Relaxed structures: Cmcm YSi(010) on Pnma TiSi(001)

6 cells of YSi(010) on 4 of TiSi(001), with [001] along [1-10]; the film is strained by −0.4% and −3.8% in the plane and +0.8% along its normal. The learned potential PET-MAD placed the film on the substrate, for up to three pairs of terminations. DFT then relaxed up to 6 Å on each side of the interface, with the rest of the substrate held and the rest of the film rigid, and the same atoms of each slab alone.

The interface (76 Si, 40 Ti and 36 Y atoms), relaxed in r2SCAN+rVV10:
152
Lattice="3.6269 6.4998 0 -10.8808 6.4998 0 0 0 40.32" pbc="T T F"
Si -8.162 6.716 6.757
Si -4.535 6.716 6.757
Si -0.908 6.716 6.757
Si 2.719 6.716 6.757
Ti -2.723 1.908 6.855
Ti 0.904 1.908 6.855
Ti -6.35 8.408 6.855
Ti -2.723 8.408 6.855
Si -4.536 3.554 7.681
Si -0.909 3.554 7.681
Si -8.163 10.054 7.681
Si -4.536 10.054 7.681
Ti -6.349 5.382 7.916
Ti -2.722 5.382 7.916
Ti 0.905 5.382 7.916
Ti -6.349 11.882 7.916
Ti -0.908 1.163 9.204
Si -2.721 2.981 9.239
Si 0.906 2.981 9.239
Ti -8.162 7.663 9.204
Ti -4.535 7.663 9.204
Ti -0.908 7.663 9.204
Si -6.348 9.481 9.239
Si -2.721 9.481 9.239
Si -9.975 6.214 10.315
Si -6.348 6.213 10.315
Si -2.721 6.213 10.315
Si 0.906 6.213 10.315
Ti -4.534 4.403 10.364
Ti -0.907 4.403 10.364
Ti -8.161 10.903 10.364
Ti -4.534 10.903 10.364
Ti -2.72 2.107 11.652
Ti 0.907 2.107 11.652
Si -8.161 6.786 11.735
Si -4.534 6.786 11.735
Si -0.907 6.786 11.735
Si 2.72 6.786 11.735
Ti -6.347 8.607 11.652
Ti -2.72 8.607 11.652
Si -4.534 3.536 12.785
Si -0.907 3.536 12.785
Si -8.161 10.036 12.785
Si -4.534 10.036 12.785
Ti -6.342 11.843 12.846
Ti -6.346 5.355 12.884
Ti -2.72 5.372 12.904
Ti 0.906 5.356 12.866
Ti -0.931 1.152 14.148
Si -2.732 2.975 14.212
Si 0.906 2.957 14.195
Ti -8.125 7.632 14.169
Ti -4.527 7.628 14.202
Ti -0.921 7.635 14.213
Si -6.337 9.461 14.201
Si -2.722 9.467 14.24
Si -10 6.245 15.217
Ti -0.913 4.453 15.271
Si -6.318 6.181 15.345
Si 0.919 6.22 15.308
Ti -8.157 10.888 15.331
Ti -4.529 4.368 15.422
Si -2.739 6.23 15.41
Ti -4.545 10.909 15.351
Ti 0.907 2.081 16.535
Ti -2.759 2.149 16.58
Ti -6.319 8.563 16.552
Ti -2.699 8.657 16.651
Si -8.177 6.796 16.832
Si -0.836 6.766 16.948
Si 2.663 6.837 16.907
Si -4.532 6.748 17.037
Si -0.902 3.439 17.528
Ti -6.409 11.724 17.509
Ti 1.011 4.977 17.696
Ti -6.494 5.125 17.782
Si -8.086 9.811 17.754
Si -4.656 9.921 17.808
Ti -2.606 5.253 17.882
Si -4.493 3.45 18.037
Y -8.438 7.649 19.732
Y 0.483 6.81 19.916
Y -3.014 8.749 19.934
Y -6.6 10.786 20.111
Y -1.272 3.33 20.174
Y -4.79 5.557 20.179
Si -0.292 0.606 20.746
Si 1.453 4.02 20.706
Si -7.491 5.017 20.707
Si -2.111 6.035 20.767
Si -3.991 2.847 20.934
Si -5.739 8.197 20.877
Si 0.611 2.281 22.282
Si 2.404 5.533 22.331
Si -3.017 4.475 22.446
Si -6.659 6.587 22.395
Si -1.227 7.685 22.4
Si -4.816 9.863 22.355
Y -7.563 9.32 23.049
Y -2.119 1.726 23.096
Y -5.747 3.892 23.106
Y -0.294 5.007 23.082
Y -9.374 6.084 23.054
Y -3.935 7.174 23.102
Y 0.604 2.286 25.381
Y -3.023 4.452 25.381
Y 2.418 5.536 25.381
Y -6.65 6.619 25.381
Y -1.209 7.702 25.381
Y -4.836 9.869 25.381
Si -2.116 1.743 26.089
Si -5.743 3.91 26.089
Si -0.303 4.993 26.089
Si -9.37 6.076 26.089
Si -3.93 7.159 26.089
Si -7.556 9.326 26.089
Si -1.209 3.368 27.679
Si -4.836 5.534 27.679
Si 0.605 6.617 27.679
Si -8.463 7.701 27.679
Si -3.022 8.784 27.679
Si -6.649 10.951 27.679
Y -0.301 0.66 28.388
Y -3.928 2.827 28.388
Y 1.512 3.91 28.388
Y -7.555 4.994 28.388
Y -2.115 6.077 28.388
Y -5.742 8.243 28.388
Y -1.21 3.368 30.668
Y -4.837 5.535 30.668
Y 0.604 6.618 30.668
Y -8.464 7.701 30.668
Y -3.023 8.785 30.668
Y -6.65 10.951 30.668
Si -0.305 0.661 31.395
Si -3.932 2.827 31.395
Si 1.508 3.911 31.395
Si -7.559 4.994 31.395
Si -2.119 6.077 31.395
Si -5.746 8.244 31.395
Si 0.601 2.285 32.965
Si -3.026 4.452 32.965
Si 2.415 5.535 32.965
Si -6.653 6.618 32.965
Si -1.212 7.702 32.965
Si -4.839 9.868 32.965
Y -2.119 1.745 33.623
Y -5.746 3.911 33.623
Y -0.305 4.995 33.623
Y -9.372 6.078 33.623
Y -3.932 7.161 33.623
Y -7.559 9.328 33.623

The strained slab of Cmcm YSi(010) alone (36 Si and 36 Y atoms), relaxed in r2SCAN+rVV10:
72
Lattice="3.6269 6.4998 0 -10.8808 6.4998 0 0 0 26.88" pbc="T T F"
Y -1.22 3.378 6.7
Y -4.846 5.544 6.7
Y 0.594 6.627 6.7
Y -8.473 7.711 6.7
Y -3.033 8.794 6.7
Y -6.66 10.961 6.7
Si -0.313 0.669 7.331
Si -3.94 2.836 7.331
Si 1.5 3.919 7.331
Si -7.567 5.002 7.331
Si -2.127 6.086 7.331
Si -5.753 8.252 7.331
Si 0.594 2.294 8.934
Si -3.033 4.46 8.934
Si 2.408 5.544 8.934
Si -6.66 6.627 8.934
Si -1.219 7.71 8.934
Si -4.846 9.877 8.934
Y -2.126 1.752 9.623
Y -5.753 3.919 9.623
Y -0.312 5.002 9.623
Y -9.38 6.085 9.623
Y -3.939 7.169 9.623
Y -7.566 9.335 9.623
Y 0.595 2.293 11.937
Y -3.032 4.46 11.937
Y 2.409 5.543 11.937
Y -6.659 6.627 11.937
Y -1.218 7.71 11.937
Y -4.845 9.877 11.937
Si -2.125 1.751 12.645
Si -5.752 3.917 12.645
Si -0.312 5 12.645
Si -9.379 6.084 12.645
Si -3.939 7.167 12.645
Si -7.566 9.334 12.645
Si -1.218 3.375 14.235
Si -4.845 5.542 14.235
Si 0.595 6.625 14.235
Si -8.472 7.708 14.235
Si -3.031 8.792 14.235
Si -6.658 10.958 14.235
Y -0.31 0.668 14.944
Y -3.937 2.834 14.944
Y 1.503 3.918 14.944
Y -7.564 5.001 14.944
Y -2.124 6.084 14.944
Y -5.751 8.251 14.944
Y -1.219 3.376 17.224
Y -4.846 5.542 17.224
Y 0.594 6.626 17.224
Y -8.473 7.709 17.224
Y -3.033 8.792 17.224
Y -6.66 10.959 17.224
Si -0.314 0.668 17.95
Si -3.941 2.835 17.95
Si 1.499 3.918 17.95
Si -7.568 5.002 17.95
Si -2.128 6.085 17.95
Si -5.755 8.252 17.95
Si 0.592 2.293 19.521
Si -3.035 4.459 19.521
Si 2.405 5.543 19.521
Si -6.662 6.626 19.521
Si -1.222 7.709 19.521
Si -4.848 9.876 19.521
Y -2.128 1.752 20.179
Y -5.755 3.919 20.179
Y -0.314 5.002 20.179
Y -9.382 6.086 20.179
Y -3.941 7.169 20.179
Y -7.568 9.335 20.179
